Relaxed structures: P63/mmc GaS(0001) on P41212 SiO2(101)

7 cells of GaS(0001) on 2 of SiO2(101), with [5-4-10] along [1-1-1]; the film is strained by +4.7% and +3.1% in the plane and −2.2% along its normal. The learned potential PET-MAD placed the film on the substrate, for up to three pairs of terminations. DFT then relaxed up to 6 Å on each side of the interface, with the rest of the substrate held and the rest of the film rigid, and the same atoms of each slab alone.

The interface (42 Ga, 80 O, 42 S and 40 Si atoms), relaxed in r2SCAN+rVV10:
204
Lattice="4.9536 8.4577 0 -4.9536 8.4577 0 0 0 53.76" pbc="T T F"
O -1.046 5.023 6.523
O -1.047 13.48 6.523
Si -0.746 5.911 7.739
O -1.033 7.579 7.677
O 3.921 7.579 7.677
Si -0.746 14.369 7.739
O 0.823 5.942 8.279
O 0.823 14.4 8.279
O -0.398 1.629 8.489
O -2.837 9.314 8.489
O 2.117 9.314 8.489
O -0.398 10.087 8.489
Si 1.109 2.041 8.596
Si 1.109 10.499 8.596
Si -1.317 8.712 8.724
Si 3.637 8.712 8.724
O 1.571 3.469 8.941
O 1.571 11.927 8.941
O -1.627 5.465 9.1
O -1.627 13.923 9.1
Si 1.78 5.123 9.233
Si 1.78 13.581 9.233
O -1.165 8.297 10.267
O 3.789 8.297 10.267
O 1.321 5.317 10.758
O 1.321 13.775 10.758
Si -0.966 8.776 11.805
Si 3.987 8.776 11.805
O -1.3 10.358 11.806
O 3.653 10.358 11.806
Si 0.964 4.868 12.247
O -4.385 8.535 12.236
O 0.569 8.535 12.236
Si 0.964 13.326 12.247
O -0.569 4.381 12.34
O -0.569 12.838 12.34
O 1.908 3.646 12.713
O 1.908 12.104 12.713
Si -1.513 3.158 12.806
O -1.908 7.95 12.817
O 3.046 7.95 12.817
Si -1.513 11.616 12.806
O 1.174 6.131 13.226
O 1.174 14.589 13.226
Si -3.441 7.708 13.25
Si 1.512 7.708 13.25
O -1.174 2.687 14.311
O -1.174 11.144 14.311
O -3.651 8.242 14.757
O 1.303 8.242 14.757
Si -0.964 3.22 15.817
O -1.302 4.797 15.842
Si -0.964 11.678 15.817
O -1.303 13.255 15.842
O 0.569 2.978 16.251
Si -3.989 7.77 16.262
Si 0.964 7.77 16.262
O 0.569 11.436 16.251
O -0.569 7.282 16.355
O -0.569 15.74 16.355
O -3.046 6.547 16.728
O 1.908 6.547 16.728
Si -1.513 6.06 16.821
Si 3.441 6.06 16.821
O -1.908 10.851 16.832
O 3.046 10.851 16.832
O -3.779 9.033 17.241
O 1.174 9.033 17.241
Si -3.441 10.61 17.266
Si 1.512 10.61 17.266
O -1.174 5.588 18.326
O -1.174 14.046 18.326
O 1.302 2.685 18.772
O 1.303 11.143 18.772
Si -0.964 6.121 19.833
Si -0.964 14.579 19.833
O -1.302 7.698 19.857
O 3.651 7.698 19.857
Si 0.964 2.213 20.277
O 0.569 5.88 20.266
Si 0.964 10.671 20.277
O 0.569 14.337 20.266
O -0.569 1.726 20.37
O -0.569 10.183 20.37
O -3.046 9.449 20.743
O 1.908 9.449 20.743
O -1.908 5.295 20.847
O 3.046 5.295 20.847
Si -1.513 8.961 20.836
Si 3.441 8.961 20.836
O 1.171 3.462 21.243
Si 1.519 5.027 21.248
O 1.178 11.927 21.251
Si 1.507 13.5 21.321
O -1.102 8.631 22.322
O 3.717 8.645 22.391
O 1.379 5.416 22.79
O 1.272 13.851 22.898
O 0.84 8.075 23.9
Si -0.661 8.633 23.857
Si 4.054 8.736 23.968
O -4.253 8.579 24.062
Si 1.207 4.639 24.183
O -0.266 3.998 24.253
O -1.729 7.637 24.516
O -0.739 10.126 24.518
O -2.729 11.867 24.488
Si 1.1 13.469 24.48
O 3.242 7.569 24.736
O 3.584 10.139 24.691
O -0.308 12.721 24.811
O 2.224 12.404 24.991
Si 1.668 7.387 25.129
Si -3.213 7.893 25.117
Si -1.3 11.495 25.128
Si -1.322 3.212 25.15
O 1.364 5.793 25.257
O 1.171 14.835 25.324
O -3.056 8.909 26.331
O 1.131 8.041 26.449
S -0.618 3.51 27.358
S -1.672 11.115 27.354
S -1.276 7.037 27.707
S 4.633 8.384 27.783
S 1.563 10.126 27.818
S 0.862 13.474 27.82
S 2.375 5.907 27.882
Ga -2.9 8.689 28.181
Ga 0.902 7.774 28.291
Ga 1.65 3.926 28.582
Ga -1.99 5.186 28.728
Ga 3.587 10.138 28.775
Ga 0.169 11.551 28.797
Ga -0.622 14.895 28.89
Ga 0.848 7.708 30.875
Ga -2.708 8.896 30.87
Ga 1.545 4.018 31.109
Ga -1.973 5.245 31.149
Ga 3.671 10.111 31.161
Ga 0.098 11.313 31.166
Ga -0.583 14.924 31.221
S -0.573 3.654 32.088
S 2.257 6.07 32.088
S -1.281 7.278 32.088
S -4.819 8.487 32.088
S 1.55 9.695 32.088
S -1.988 10.903 32.088
S 0.842 13.32 32.088
S 1.539 4.052 35.188
S -1.999 5.26 35.188
S 0.832 7.677 35.188
S -2.707 8.885 35.188
S 3.662 10.093 35.188
S 0.124 11.301 35.188
S -0.584 14.926 35.188
Ga -0.578 3.653 36.203
Ga 2.252 6.07 36.203
Ga -1.286 7.278 36.203
Ga -4.824 8.486 36.203
Ga 1.545 9.695 36.203
Ga -1.994 10.903 36.203
Ga 0.837 13.319 36.203
Ga -0.578 3.652 38.644
Ga 2.253 6.069 38.644
Ga -1.286 7.277 38.644
Ga -4.824 8.485 38.644
Ga 1.545 9.694 38.644
Ga -1.993 10.902 38.644
Ga 0.837 13.318 38.644
S 1.539 4.052 39.655
S -2 5.26 39.655
S 0.831 7.676 39.655
S -2.708 8.885 39.655
S 3.662 10.093 39.655
S 0.123 11.301 39.655
S -0.584 14.926 39.655
S -0.575 3.656 42.759
S 2.255 6.072 42.759
S -1.283 7.281 42.759
S -4.821 8.489 42.759
S 1.548 9.697 42.759
S -1.991 10.905 42.759
S 0.84 13.322 42.759
Ga 1.542 4.053 43.773
Ga -1.997 5.261 43.773
Ga 0.834 7.678 43.773
Ga -2.704 8.886 43.773
Ga 3.665 10.094 43.773
Ga 0.126 11.303 43.773
Ga -0.581 14.927 43.773
Ga 1.545 4.055 46.222
Ga -1.993 5.263 46.222
Ga 0.837 7.679 46.222
Ga -2.701 8.888 46.222
Ga 3.668 10.096 46.222
Ga 0.13 11.304 46.222
Ga -0.578 14.929 46.222
S -0.573 3.656 47.244
S 2.258 6.073 47.244
S -1.281 7.281 47.244
S -4.819 8.489 47.244
S 1.55 9.697 47.244
S -1.988 10.906 47.244
S 0.842 13.322 47.244

The strained slab of P63/mmc GaS(0001) alone (42 Ga and 42 S atoms), relaxed in r2SCAN+rVV10:
84
Lattice="4.9536 8.4577 0 -4.9536 8.4577 0 0 0 33.6" pbc="T T F"
S -0.579 3.646 7.005
S 2.252 6.064 7.006
S -1.287 7.271 7.005
S -4.825 8.479 7.005
S 1.544 9.688 7.005
S -1.995 10.896 7.006
S 0.837 13.312 7.006
Ga 1.538 4.046 8.013
Ga -2 5.254 8.013
Ga 0.83 7.671 8.013
Ga -2.708 8.878 8.013
Ga 3.661 10.086 8.013
Ga 0.122 11.294 8.013
Ga -0.584 14.919 8.013
Ga 1.538 4.045 10.456
Ga -2.001 5.253 10.456
Ga 0.83 7.67 10.456
Ga -2.708 8.878 10.457
Ga 3.661 10.086 10.456
Ga 0.122 11.295 10.456
Ga -0.585 14.919 10.456
S -0.579 3.647 11.464
S 2.251 6.063 11.464
S -1.287 7.271 11.464
S -4.825 8.48 11.464
S 1.544 9.688 11.464
S -1.995 10.896 11.464
S 0.836 13.313 11.464
S 1.533 4.045 14.564
S -2.005 5.253 14.564
S 0.826 7.67 14.564
S -2.713 8.878 14.564
S 3.656 10.086 14.564
S 0.118 11.294 14.564
S -0.59 14.919 14.564
Ga -0.584 3.646 15.579
Ga 2.246 6.063 15.579
Ga -1.292 7.271 15.579
Ga -4.83 8.479 15.579
Ga 1.539 9.688 15.579
Ga -2 10.896 15.579
Ga 0.831 13.312 15.579
Ga -0.584 3.645 18.02
Ga 2.246 6.062 18.02
Ga -1.292 7.27 18.02
Ga -4.83 8.478 18.02
Ga 1.539 9.687 18.02
Ga -2 10.895 18.02
Ga 0.831 13.311 18.02
S 1.532 4.045 19.032
S -2.006 5.253 19.032
S 0.825 7.67 19.032
S -2.714 8.878 19.032
S 3.655 10.086 19.032
S 0.117 11.294 19.032
S -0.591 14.919 19.032
S -0.581 3.649 22.135
S 2.249 6.065 22.135
S -1.289 7.274 22.135
S -4.827 8.482 22.135
S 1.542 9.69 22.135
S -1.997 10.898 22.135
S 0.834 13.315 22.135
Ga 1.536 4.046 23.149
Ga -2.003 5.254 23.149
Ga 0.828 7.671 23.149
Ga -2.711 8.879 23.149
Ga 3.659 10.087 23.149
Ga 0.12 11.296 23.149
Ga -0.588 14.92 23.149
Ga 1.539 4.048 25.598
Ga -1.999 5.256 25.598
Ga 0.831 7.672 25.598
Ga -2.707 8.881 25.598
Ga 3.662 10.089 25.598
Ga 0.124 11.297 25.598
Ga -0.584 14.922 25.598
S -0.579 3.649 26.62
S 2.252 6.066 26.62
S -1.287 7.274 26.62
S -4.825 8.482 26.62
S 1.544 9.691 26.62
S -1.994 10.899 26.62
S 0.836 13.315 26.62
